Relaxed crystal structures

MgAg4Cd3 (Im-3m), relaxed in r2SCAN:
{"group": "Im-3m", "cell": {"a": 6.677}, "sites": [["Mg", "2a", 0, 0, 0], ["Cd", "6b", 0, 0.5, 0.5], ["Ag", "8c", 0.25, 0.25, 0.25]]}

MgAg4Zn3 (Im-3m), relaxed in r2SCAN:
{"group": "Im-3m", "cell": {"a": 6.351}, "sites": [["Mg", "2a", 0, 0, 0], ["Zn", "6b", 0, 0.5, 0.5], ["Ag", "8c", 0.25, 0.25, 0.25]]}

MgGa4Al3 (P4/mmm), relaxed in r2SCAN:
{"group": "P4/mmm", "cell": {"a": 4.143, "c": 7.951}, "sites": [["Mg", "1a", 0, 0, 0], ["Ga", "4i", 0, 0.5, 0.2544], ["Al", "1b", 0, 0, 0.5], ["Al", "1c", 0.5, 0.5, 0], ["Al", "1d", 0.5, 0.5, 0.5]]}

MgGa4Al3 (P4/mmm), relaxed in PBEsol:
{"group": "P4/mmm", "cell": {"a": 4.199, "c": 7.77}, "sites": [["Mg", "1a", 0, 0, 0], ["Ga", "4i", 0, 0.5, 0.256], ["Al", "1b", 0, 0, 0.5], ["Al", "1c", 0.5, 0.5, 0], ["Al", "1d", 0.5, 0.5, 0.5]]}

MgAu4Cd3 (Im-3m), relaxed in r2SCAN:
{"group": "Im-3m", "cell": {"a": 6.677}, "sites": [["Mg", "2a", 0, 0, 0], ["Cd", "6b", 0, 0.5, 0.5], ["Au", "8c", 0.25, 0.25, 0.25]]}

MgAu4Zn3 (Im-3m), relaxed in r2SCAN:
{"group": "Im-3m", "cell": {"a": 6.35}, "sites": [["Mg", "2a", 0, 0, 0], ["Zn", "6b", 0, 0.5, 0.5], ["Au", "8c", 0.25, 0.25, 0.25]]}

MgHg4Cd3 (I4/mmm), relaxed in r2SCAN:
{"group": "I4/mmm", "cell": {"a": 7.629, "c": 6.186}, "sites": [["Mg", "2a", 0, 0, 0], ["Hg", "8f", 0.25, 0.25, 0.25], ["Cd", "2b", 0, 0, 0.5], ["Cd", "4c", 0, 0.5, 0]]}

MgAu4Zn3 (P4/mmm), relaxed in r2SCAN:
{"group": "P4/mmm", "cell": {"a": 4.544, "c": 6.219}, "sites": [["Mg", "1a", 0, 0, 0], ["Au", "4i", 0, 0.5, 0.2557], ["Zn", "1b", 0, 0, 0.5], ["Zn", "1c", 0.5, 0.5, 0], ["Zn", "1d", 0.5, 0.5, 0.5]]}

MgAu4Zn3 (R3), relaxed in r2SCAN:
{"group": "R3", "cell": {"a": 7.148, "c": 8.849}, "sites": [["Mg", "3a", 0, 0, 0.155], ["Au", "3a", 0, 0, 0.8413], ["Zn", "9b", 0.0534, 0.6267, 0.2858], ["Au", "9b", 0.2634, 0.0304, 0.394]]}

MgAu4Zn3 (R-3m), relaxed in r2SCAN:
{"group": "R-3m", "cell": {"a": 4.5, "c": 21.94}, "sites": [["Mg", "3a", 0, 0, 0], ["Au", "6c", 0, 0, 0.1276], ["Zn", "6c", 0, 0, 0.2525], ["Au", "6c", 0, 0, 0.3785], ["Zn", "3b", 0, 0, 0.5]]}
